Relaxed structures from a DFT study of a Ga dangling bond (backed by three As) near the interface of Al2O3 on In0.5Ga0.5As(110)

They can include metastable forms and reference structures, such as a clean host or a free molecule. Learned potentials proposed many of the starting structures, and made any amorphous part.

A periodic cell (Al60As54Ga30H3In24O90, charge +1), relaxed in HSE06:
261
Lattice="11.849 0 0 0 12.4576 0 0.4713 -0.3127 30.4117" pbc="T T T"
As 1.667 4.149 0.144
As 1.638 8.246 0.189
As 7.361 8.266 0.189
As 1.648 0.005 0.307
As 7.816 4.139 0.428
Ga 3.112 6.212 0.487
Ga 9.073 1.908 0.651
Ga 8.899 6.457 0.666
Ga 8.951 10.024 0.733
Ga 2.738 10.316 0.828
As 7.752 12.28 0.829
Ga 2.78 2.121 0.872
H 8.577 12.292 2.103
In 0.238 4.142 2.35
In 0.289 8.229 2.438
In 6.131 4.176 2.501
In 6.072 8.224 2.475
In 0.183 12.376 2.488
As 10.505 2.045 2.625
As 4.48 2.128 2.63
As 4.457 6.176 2.581
As 10.455 6.209 2.556
As 4.424 10.27 2.613
As 10.472 10.254 2.64
In 5.859 12.408 2.697
Ga 9.022 2.027 4.644
As 1.708 4.127 4.57
As 7.683 4.115 4.616
Ga 9.056 6.196 4.632
As 1.756 8.227 4.619
As 7.652 8.252 4.587
As 1.744 12.408 4.618
As 7.621 -0.048 4.666
Ga 3.081 2.063 4.693
Ga 3.142 6.162 4.655
Ga 3.086 10.317 4.694
Ga 9.015 10.324 4.654
In 0.145 -0.043 6.686
As 10.393 2.022 6.717
In 0.134 4.103 6.661
In 6.088 4.102 6.705
As 4.487 6.166 6.724
As 10.396 6.178 6.719
In 6.078 8.242 6.684
In 0.132 8.254 6.667
As 4.492 10.327 6.727
As 10.396 10.339 6.707
In 6.067 -0.038 6.77
As 4.472 2.038 6.752
As 1.735 -0.047 8.776
As 7.669 -0.043 8.836
Ga 3.089 2.041 8.812
Ga 9.041 2.027 8.802
As 1.712 4.104 8.768
As 7.673 4.097 8.8
Ga 3.088 6.176 8.757
Ga 9.038 6.177 8.797
As 1.724 8.256 8.755
As 7.676 8.252 8.77
Ga 3.097 10.328 8.763
Ga 9.032 10.337 8.769
As 4.483 6.166 10.802
In 6.079 8.231 10.839
In 11.992 8.262 10.839
As 4.513 10.325 10.797
As 10.386 10.335 10.839
In 6.06 -0.025 10.902
In 11.996 -0.05 10.852
As 4.461 2.032 10.898
As 10.396 2.026 10.893
In 6.076 4.094 10.874
In 11.999 4.091 10.871
As 10.408 6.172 10.887
Ga 3.134 6.164 12.846
Ga 3.176 10.324 12.846
Ga 8.94 10.354 12.844
As 1.778 -0.083 12.926
As 1.777 4.091 12.94
As 7.636 8.232 12.948
As 1.778 8.255 12.899
As 7.607 -0.012 13.012
Ga 3.138 2.012 12.998
Ga 9.006 2.033 12.958
As 7.634 4.114 12.994
Ga 9.027 6.176 12.951
In 11.847 -0.096 14.834
In 11.935 8.313 14.893
As 10.285 10.296 14.869
As 4.674 10.406 14.883
As 10.462 2.059 14.991
In 12.067 4.094 15.025
As 4.413 6.153 14.954
As 10.451 6.158 15.016
In 6.045 8.18 15.038
As 4.481 2.017 15.143
In 6.05 4.088 15.103
In 6.292 0.065 15.315
Ga 2.79 10.305 16.344
Ga 2.657 6.415 16.656
As 1.643 -0.063 16.91
Ga 8.933 10.28 16.934
Ga 2.854 2.068 17.019
As 7.927 3.844 16.986
Ga 9.034 6.028 17.036
As 1.427 8.488 17.128
As 7.594 8.075 17.169
Ga 9.609 1.788 17.321
As 1.498 4.259 17.313
As 7.829 -0.001 17.454
H 7.123 3.99 18.261
O 3.564 6.615 18.32
O 10.328 9.986 18.298
O 10.826 2.83 18.47
O 3.386 1.451 18.901
O 9.963 5.55 18.876
O 10.48 0.491 19.024
O 4.97 4.049 19.148
Al 11.328 4.444 19.133
Al 10.959 11.344 19.226
Al 2.089 0.133 19.29
Al 3.783 5.272 19.409
O 5.082 9.069 19.488
Al 3.827 7.838 19.557
Al 7.025 8.448 19.595
Al 9.724 9.102 19.731
O 8.032 9.876 19.676
O 0.775 11.187 19.726
O 8.742 7.663 19.892
Al 11.161 1.822 19.976
Al 4.005 2.677 20.01
O 3.193 11.207 20.121
O 6.247 11.555 20.078
O 2.761 4.08 20.236
O 1.1 1.353 20.277
Al 8.978 6.028 20.27
O 2.257 8.334 20.326
O 5.916 2.288 20.441
Al 6.224 4.006 20.413
O 0.682 5.68 20.409
Al 4.846 10.598 20.366
O 7.324 5.385 20.541
O 4.5 6.508 20.506
Al 1.853 10.076 20.502
O 11.28 8.538 20.655
Al 6.29 0.661 20.784
O 10.914 3.596 20.757
O 10.054 10.731 20.768
Al 8.073 11.186 20.776
Al 0.76 7.373 20.909
O 8.021 0.509 21.123
O 6.631 7.968 21.349
Al 1.645 4.605 21.504
Al 5.904 6.323 21.594
O 10.65 1.177 21.687
O 3.524 2.136 21.684
Al 1.835 1.78 21.812
O 5.413 4.509 21.91
O 9.805 5.922 21.884
Al 11.174 9.937 21.976
O 5.186 0.381 22.073
O 1.189 9.954 22.136
O 4.943 10.165 22.114
Al 8.995 1.395 22.24
Al 10.186 4.188 22.263
O 7.735 10.467 22.398
O 1.117 3.197 22.527
O 8.722 3.125 22.616
Al 6.432 9.245 22.552
O 2.607 5.434 22.718
O 0.55 7.058 22.708
O 1.394 0.493 22.969
Al 4.794 1.95 23.008
Al 10.614 7.135 23.02
Al 11.445 0.411 23.065
O 5.176 6.591 23.165
O 10.415 8.865 23.175
Al 4.308 5.021 23.343
O 11.031 11.225 23.291
Al 4.728 11.589 23.258
O 8.932 0.417 23.713
O 11.113 4.378 23.735
Al 1.949 9.655 23.715
O 2.871 8.17 23.823
O 6.425 1.939 23.88
Al 1.95 6.608 23.922
O 4.257 3.404 24.043
Al 7.939 11.373 23.959
Al 7.565 3.274 24.121
O 3.189 10.881 24.141
O 4.064 0.718 24.168
O 6.124 8.715 24.177
O 6.239 11.671 24.179
Al 0.447 2.986 24.312
O 11.16 1.552 24.368
Al 4.507 7.64 24.401
Al 2.32 0.561 24.498
O 10.112 6.703 24.635
Al 10.705 10.025 24.595
O 6.897 4.73 24.656
O 3.582 6.017 24.905
O 0.68 9.671 24.905
O 8.856 10.259 24.949
O 2.045 2.234 24.96
Al 9.483 1.265 25.232
Al 5.973 0.633 25.287
Al 11.222 5.327 25.277
O 8.794 2.899 25.352
O 0.892 6.389 25.392
Al 3.679 2.784 25.582
O 7.704 0.442 25.95
O 12.078 3.832 25.868
Al 6.538 8.489 25.898
O 2.03 -0.207 26.044
Al 3.309 11.033 25.984
O 7.511 6.994 26.068
O 4.803 8.166 26.115
Al 9.258 7.019 26.166
O 5.001 1.797 26.337
Al 6.832 5.294 26.286
O 4.926 11.474 26.29
O 10.761 10.308 26.365
Al 3.763 5.606 26.641
O 2.977 3.983 26.737
O 10.181 5.635 26.765
O 2.507 9.708 26.817
Al 0.64 9.942 26.766
Al 8.973 10.088 26.779
O 10.069 1.404 26.877
O 7.124 9.807 26.906
O 5.354 5.434 27.069
Al 1.166 6.813 27.143
Al 8.966 3.039 27.156
Al 1.31 3.662 27.266
O 9.436 8.362 27.283
O 2.883 6.96 27.425
O 7.71 4.292 27.482
Al 3.722 8.562 27.506
O 12.136 8.271 27.578
Al 7.913 0.328 27.718
Al 5.75 10.727 27.674
Al 1.745 0.308 27.837
O 0.932 1.966 27.824
O 0.728 5.267 27.949
O 0.484 11.447 27.959
O 9.064 11.454 27.97
Al 4.951 1.199 28.082
O 3.389 0.525 28.227
Al 11.072 1.844 28.236
O 6.274 -0.134 28.285
O 8.026 1.975 28.267
O 10.39 3.494 28.308
Al 10.843 5.197 28.351
O 4.729 9.579 28.457
Al 10.653 8.246 28.618
Al 10.709 11.471 28.782
Al 6.939 3.302 28.857
O 5.419 2.553 29.029
O 10.503 6.597 29.346
O 10.685 0.699 29.495
O 10.573 9.804 29.485
H 4.661 5.91 29.751

A periodic cell (Al60As54Ga30H3In24O90, net moment 1 μB), relaxed in HSE06:
261
Lattice="11.849 0 0 0 12.4576 0 0.4713 -0.3127 30.4117" pbc="T T T"
As 1.652 4.132 0.153
As 1.631 8.232 0.194
As 7.364 8.263 0.184
As 1.637 12.44 0.312
As 7.817 4.14 0.43
Ga 3.101 6.193 0.492
Ga 9.077 1.908 0.647
Ga 8.904 6.456 0.661
Ga 8.953 10.027 0.724
Ga 2.733 10.299 0.836
As 7.753 12.28 0.826
Ga 2.762 2.1 0.879
H 8.574 12.291 2.102
In 0.232 4.128 2.363
In 0.284 8.216 2.444
In 6.125 4.162 2.501
In 6.07 8.209 2.473
In 0.177 12.359 2.498
As 10.498 2.03 2.629
As 4.471 2.113 2.629
As 4.45 6.163 2.583
As 10.449 6.197 2.558
As 10.463 10.24 2.64
As 4.42 10.255 2.617
In 5.854 12.395 2.698
As 1.699 4.11 4.58
As 7.67 4.097 4.619
Ga 9.044 6.178 4.635
As 1.747 8.21 4.625
As 7.639 8.233 4.59
As 1.734 12.39 4.627
Ga 3.073 2.045 4.699
Ga 9.012 2.009 4.65
Ga 3.136 6.146 4.662
Ga 3.08 10.299 4.703
Ga 9.004 10.306 4.657
As 7.609 12.392 4.67
In 0.133 -0.065 6.7
As 10.379 2.001 6.721
In 0.121 4.083 6.674
In 6.074 4.081 6.713
As 4.472 6.146 6.731
As 10.381 6.159 6.719
In 0.121 8.234 6.677
In 6.064 8.223 6.694
As 4.476 10.307 6.738
As 10.381 10.318 6.708
In 6.053 -0.06 6.779
As 4.456 2.017 6.758
As 1.713 -0.073 8.79
As 7.65 -0.066 8.844
Ga 3.067 2.014 8.824
Ga 9.025 2.003 8.811
As 1.692 4.082 8.78
As 7.655 4.073 8.804
Ga 3.07 6.155 8.771
Ga 9.021 6.155 8.804
As 1.705 8.235 8.764
As 7.657 8.231 8.778
Ga 3.084 10.306 8.788
Ga 9.017 10.315 8.778
As 4.464 6.145 10.808
As 4.478 10.301 10.829
As 10.365 10.311 10.844
In 6.034 -0.057 10.915
In 11.98 -0.075 10.881
As 4.433 2.002 10.902
As 10.371 1.997 10.9
In 6.044 4.063 10.876
In 11.975 4.065 10.89
As 10.384 6.148 10.887
In 6.053 8.218 10.851
In 11.974 8.239 10.858
As 1.757 -0.11 12.948
Ga 3.112 6.148 12.862
Ga 8.979 6.135 12.944
As 1.76 8.236 12.905
Ga 3.168 10.302 12.924
Ga 8.911 10.332 12.852
As 7.568 -0.045 13.027
Ga 3.11 1.982 13.016
Ga 8.971 1.997 12.969
As 1.758 4.07 12.95
As 7.59 4.075 12.992
As 7.608 8.205 12.955
In 11.866 -0.132 14.897
In 11.916 8.28 14.897
As 10.277 10.276 14.856
As 10.459 2.025 14.966
In 12.035 4.08 15.034
As 4.376 6.142 14.973
As 10.408 6.133 14.979
In 6.008 8.187 15.047
As 4.556 10.345 14.995
In 5.993 4.065 15.1
As 4.454 1.976 15.151
In 6.22 -0.031 15.33
Ga 2.588 6.391 16.672
As 1.659 -0.146 16.933
Ga 2.971 10.146 16.868
Ga 8.937 10.274 16.924
Ga 2.809 2.004 17.021
As 7.895 3.851 16.963
Ga 9.013 6.032 17.011
As 7.584 8.075 17.166
As 1.263 8.353 17.158
Ga 9.551 1.812 17.267
As 1.48 4.21 17.321
As 7.819 -0.012 17.44
H 7.122 3.962 18.26
O 3.577 6.627 18.291
O 10.336 9.988 18.291
O 10.763 2.812 18.45
O 3.396 1.457 18.906
O 9.953 5.543 18.851
O 10.467 0.473 19.045
O 4.975 4.071 19.134
Al 11.307 4.421 19.079
Al 10.983 11.341 19.211
Al 2.095 0.144 19.289
Al 3.796 5.303 19.398
Al 3.842 7.886 19.494
O 5.148 9.074 19.523
Al 7.033 8.462 19.597
Al 9.735 9.11 19.726
O 8.046 9.886 19.677
O 0.787 11.184 19.746
O 8.755 7.672 19.877
Al 11.152 1.816 19.952
Al 4.012 2.698 19.992
O 6.265 11.576 20.076
O 2.778 4.104 20.229
Al 8.988 6.038 20.25
O 3.209 11.268 20.207
O 1.098 1.369 20.267
O 2.283 8.358 20.324
O 5.929 2.313 20.431
Al 6.231 4.03 20.393
O 0.7 5.705 20.411
Al 4.861 10.62 20.353
O 7.335 5.399 20.529
O 4.518 6.55 20.475
Al 1.892 10.098 20.511
O 10.928 3.605 20.728
O 11.278 8.541 20.668
Al 6.309 0.686 20.767
O 10.065 10.737 20.765
Al 8.094 11.206 20.761
Al 0.781 7.396 20.884
O 8.038 0.531 21.116
O 6.672 7.974 21.365
Al 1.654 4.628 21.486
Al 5.909 6.349 21.576
O 10.663 1.202 21.688
O 3.537 2.155 21.673
Al 1.846 1.798 21.791
O 5.416 4.533 21.893
O 9.82 5.936 21.866
Al 11.188 9.951 21.966
O 5.224 0.415 22.075
O 1.199 9.963 22.138
O 4.97 10.191 22.113
Al 9.008 1.415 22.232
Al 10.209 4.204 22.235
O 7.751 10.491 22.392
O 1.131 3.214 22.515
Al 6.452 9.262 22.543
O 8.741 3.147 22.608
O 2.614 5.449 22.713
O 0.567 7.084 22.701
O 1.409 0.515 22.959
Al 4.81 1.977 22.991
Al 10.63 7.158 22.993
Al 11.462 0.429 23.053
O 5.181 6.61 23.152
O 10.428 8.886 23.178
Al 4.751 11.614 23.244
Al 4.313 5.042 23.324
O 11.045 11.246 23.286
O 8.94 0.441 23.71
O 11.127 4.391 23.716
Al 1.961 9.675 23.707
O 2.884 8.192 23.826
O 6.442 1.972 23.881
Al 1.958 6.631 23.905
Al 7.952 11.393 23.946
O 4.274 3.428 24.034
Al 7.592 3.302 24.109
O 3.199 10.909 24.13
O 4.083 0.744 24.158
O 6.138 8.733 24.172
O 6.253 11.697 24.185
Al 0.462 3.002 24.292
O 11.177 1.566 24.363
Al 4.52 7.658 24.391
Al 2.34 0.577 24.483
O 10.124 6.717 24.614
Al 10.718 10.047 24.588
O 6.925 4.754 24.652
O 3.595 6.036 24.897
O 0.696 9.697 24.904
O 8.868 10.286 24.947
O 2.059 2.25 24.953
Al 9.504 1.287 25.222
Al 5.999 0.677 25.266
O 8.815 2.922 25.346
Al 11.234 5.344 25.253
O 0.904 6.406 25.381
Al 3.692 2.8 25.567
O 12.09 3.85 25.849
O 7.715 0.476 25.95
Al 6.551 8.507 25.89
O 2.048 -0.186 26.036
Al 3.318 11.043 25.969
O 7.524 7.013 26.063
Al 9.273 7.036 26.145
O 4.818 8.181 26.109
O 5.01 1.812 26.33
Al 6.848 5.312 26.281
O 4.927 11.477 26.296
O 10.773 10.322 26.363
Al 3.778 5.623 26.628
O 2.991 3.999 26.726
O 10.197 5.653 26.748
O 2.519 9.723 26.815
Al 0.653 9.956 26.76
Al 8.984 10.104 26.771
O 10.084 1.421 26.87
O 7.136 9.821 26.904
Al 8.979 3.052 27.149
O 5.368 5.449 27.063
Al 1.18 6.826 27.129
Al 1.321 3.676 27.242
O 9.45 8.375 27.269
O 2.896 6.975 27.419
O 7.723 4.306 27.478
Al 3.736 8.576 27.498
O 12.15 8.284 27.572
Al 7.919 0.344 27.713
Al 5.757 10.738 27.671
Al 1.757 0.328 27.817
O 0.942 1.984 27.812
O 0.743 5.278 27.937
O 0.497 11.466 27.95
O 9.073 11.471 27.963
Al 4.959 1.211 28.073
O 3.392 0.553 28.239
Al 11.083 1.861 28.232
O 6.283 -0.122 28.282
O 8.043 1.99 28.266
O 10.401 3.512 28.301
Al 10.857 5.213 28.334
O 4.744 9.583 28.459
Al 10.663 8.257 28.606
Al 10.72 11.485 28.771
Al 6.953 3.315 28.851
O 5.434 2.566 29.016
O 10.511 6.608 29.334
O 10.695 0.712 29.489
O 10.579 9.815 29.474
H 4.646 5.888 29.752

A periodic cell (Al60As54Ga30H3In24O90, charge -1), relaxed in HSE06:
261
Lattice="11.849 0 0 0 12.4576 0 0.4713 -0.3127 30.4117" pbc="T T T"
As 1.641 4.112 0.168
As 1.628 8.211 0.205
As 7.37 8.261 0.186
As 1.627 12.41 0.326
As 7.822 4.142 0.437
Ga 3.095 6.168 0.502
Ga 9.086 1.91 0.642
Ga 8.912 6.456 0.661
Ga 8.955 10.033 0.717
As 7.755 12.281 0.829
Ga 2.744 2.072 0.887
Ga 2.732 10.276 0.854
H 8.571 12.293 2.108
In 0.227 4.107 2.38
In 6.121 4.139 2.505
In 0.281 8.198 2.455
In 6.071 8.188 2.476
In 0.174 12.336 2.514
As 10.493 2.009 2.637
As 4.463 2.09 2.63
As 4.448 6.141 2.59
As 10.445 6.179 2.564
As 4.417 10.23 2.634
As 10.455 10.22 2.645
In 5.85 12.373 2.704
As 1.692 4.08 4.594
As 7.66 4.064 4.625
Ga 9.035 6.147 4.641
As 1.74 8.181 4.635
As 7.627 8.201 4.6
As 1.726 12.358 4.645
Ga 3.067 2.014 4.708
Ga 9.005 1.977 4.661
Ga 3.131 6.116 4.671
Ga 3.075 10.269 4.726
Ga 8.995 10.273 4.664
As 7.599 12.36 4.679
As 10.366 1.959 6.733
In 0.109 4.042 6.69
In 6.062 4.039 6.724
As 4.459 6.106 6.742
As 10.367 6.119 6.723
In 0.111 8.194 6.688
In 6.051 8.185 6.71
As 10.367 10.277 6.715
In 0.122 12.35 6.722
As 4.441 1.976 6.767
As 4.46 10.267 6.767
In 6.04 12.357 6.793
Ga 3.045 1.962 8.837
Ga 9.009 1.95 8.831
As 1.672 4.031 8.796
As 7.639 4.022 8.812
Ga 3.054 6.104 8.787
Ga 9.005 6.106 8.812
As 1.688 8.185 8.774
As 7.639 8.183 8.791
Ga 3.069 10.256 8.831
Ga 9.002 10.267 8.791
As 1.691 12.332 8.815
As 7.63 12.341 8.858
As 4.449 6.087 10.816
As 4.403 1.939 10.908
As 10.347 1.932 10.92
In 6.015 3.994 10.882
In 11.95 4.005 10.914
As 10.36 6.09 10.887
In 6.031 8.168 10.873
In 11.956 8.182 10.873
As 4.444 10.242 10.885
As 10.344 10.256 10.855
In 6.006 12.338 10.934
In 11.966 12.322 10.923
Ga 8.925 6.05 12.931
Ga 3.094 6.091 12.876
As 1.737 8.174 12.911
Ga 8.882 10.281 12.866
Ga 3.084 1.918 13.036
Ga 8.946 1.91 13.002
As 1.738 4.013 12.963
As 7.554 3.987 12.993
As 7.587 8.143 12.966
Ga 3.156 10.236 13.022
As 1.738 12.282 12.984
As 7.517 -0.119 13.054
As 10.271 10.232 14.845
As 10.341 6.043 14.94
In 11.839 8.18 14.862
As 10.47 1.934 14.97
In 12.001 4.021 15.047
As 4.347 6.09 14.984
In 11.912 12.243 15.004
In 5.956 4.012 15.108
In 5.985 8.147 15.067
As 4.435 1.911 15.157
As 4.442 10.23 15.15
In 6.139 -0.153 15.365
Ga 2.514 6.324 16.669
Ga 8.945 10.242 16.92
Ga 2.784 1.919 17.027
As 7.877 3.824 16.951
Ga 8.99 6.014 17.009
As 1.771 12.147 16.969
As 1.062 8.174 17.135
As 7.581 8.057 17.177
Ga 3.008 9.798 17.24
Ga 9.522 1.789 17.253
As 1.46 4.126 17.321
As 7.81 -0.053 17.428
O 3.548 6.636 18.233
H 7.109 3.881 18.254
O 10.357 9.995 18.288
O 10.708 2.811 18.443
O 9.936 5.54 18.833
O 3.409 1.481 18.918
O 10.484 0.471 19.031
Al 11.288 4.415 19.048
O 4.976 4.128 19.118
Al 11.02 11.347 19.197
Al 2.115 0.153 19.309
Al 3.835 8.057 19.284
Al 3.825 5.396 19.405
Al 7.055 8.494 19.621
O 5.274 9.113 19.58
Al 9.753 9.134 19.732
O 8.075 9.915 19.687
O 0.809 11.191 19.774
Al 11.152 1.823 19.933
O 8.775 7.697 19.858
Al 4.011 2.761 19.969
O 6.288 11.628 20.086
O 2.799 4.174 20.219
Al 8.993 6.064 20.235
O 1.102 1.394 20.257
O 2.28 8.363 20.328
O 3.239 11.329 20.278
O 5.94 2.37 20.432
Al 6.231 4.089 20.37
O 0.684 5.728 20.42
O 4.559 6.684 20.383
Al 4.893 10.651 20.359
O 7.345 5.435 20.511
Al 1.942 10.106 20.505
O 10.935 3.618 20.709
O 11.269 8.554 20.695
Al 8.112 11.252 20.749
Al 6.328 0.742 20.757
O 10.09 10.771 20.764
Al 0.796 7.423 20.863
O 8.059 0.583 21.104
O 6.749 7.999 21.409
Al 1.661 4.669 21.47
Al 5.885 6.429 21.536
O 10.676 1.228 21.679
O 3.548 2.203 21.657
Al 1.86 1.833 21.772
O 5.393 4.61 21.856
O 9.832 5.968 21.852
Al 11.21 9.985 21.96
O 5.261 0.474 22.082
O 1.215 9.996 22.135
O 5.003 10.24 22.133
Al 9.028 1.457 22.223
Al 10.233 4.243 22.21
O 7.769 10.545 22.394
O 1.146 3.247 22.5
Al 6.48 9.3 22.549
O 8.765 3.189 22.603
O 2.613 5.488 22.709
O 0.576 7.124 22.701
O 1.428 0.554 22.948
Al 11.484 0.463 23.039
Al 4.824 2.032 22.967
Al 10.64 7.204 22.967
O 5.164 6.671 23.124
O 10.442 8.931 23.189
Al 4.777 11.668 23.24
Al 4.313 5.095 23.299
O 11.061 11.287 23.29
O 8.948 0.491 23.707
O 11.144 4.423 23.698
Al 1.969 9.721 23.698
O 2.89 8.241 23.844
O 6.463 2.04 23.874
Al 1.96 6.679 23.891
Al 7.967 11.44 23.941
O 4.29 3.479 24.017
O 4.103 0.802 24.149
Al 7.628 3.359 24.096
O 3.199 10.97 24.122
O 6.155 8.774 24.181
O 6.27 11.757 24.203
O 11.195 1.602 24.349
Al 0.48 3.038 24.269
Al 4.53 7.702 24.385
Al 2.363 0.601 24.468
O 6.952 4.802 24.649
O 10.134 6.749 24.594
Al 10.732 10.091 24.587
O 2.073 2.279 24.943
O 3.611 6.076 24.89
O 0.713 9.747 24.908
O 8.881 10.341 24.953
Al 6.045 0.769 25.234
Al 9.531 1.334 25.21
Al 11.247 5.38 25.23
O 8.841 2.969 25.341
O 0.917 6.44 25.376
Al 3.706 2.831 25.541
O 12.103 3.884 25.829
Al 6.561 8.538 25.893
O 2.066 -0.147 26.032
O 7.732 0.541 25.95
Al 3.315 11.061 25.96
O 7.538 7.045 26.068
Al 9.288 7.066 26.126
O 4.83 8.208 26.111
O 5.022 1.842 26.32
Al 6.862 5.346 26.281
O 4.915 11.464 26.314
O 10.783 10.345 26.37
Al 3.794 5.655 26.614
O 3.007 4.028 26.709
O 10.215 5.686 26.734
O 2.525 9.747 26.823
Al 0.663 9.98 26.76
Al 8.993 10.132 26.77
O 10.107 1.459 26.861
O 7.149 9.847 26.914
Al 8.994 3.081 27.144
O 5.381 5.476 27.062
Al 1.195 6.851 27.122
Al 1.335 3.704 27.213
O 9.461 8.4 27.261
O 2.91 7 27.418
O 7.735 4.332 27.477
Al 3.75 8.602 27.497
O 12.163 8.306 27.572
Al 7.922 0.373 27.707
Al 5.759 10.753 27.679
Al 1.768 0.365 27.795
O 0.952 2.018 27.802
O 0.761 5.299 27.928
O 0.509 11.502 27.945
O 9.082 11.505 27.958
Al 4.964 1.236 28.062
Al 11.095 1.894 28.23
O 6.288 -0.098 28.276
O 3.391 0.599 28.257
O 8.064 2.015 28.267
O 10.411 3.544 28.299
Al 10.873 5.242 28.319
O 4.759 9.589 28.479
Al 10.672 8.278 28.597
Al 6.967 3.337 28.846
Al 10.73 11.511 28.761
O 5.449 2.59 29.002
O 10.52 6.629 29.327
O 10.704 0.74 29.484
O 10.583 9.839 29.465
H 4.636 5.861 29.759
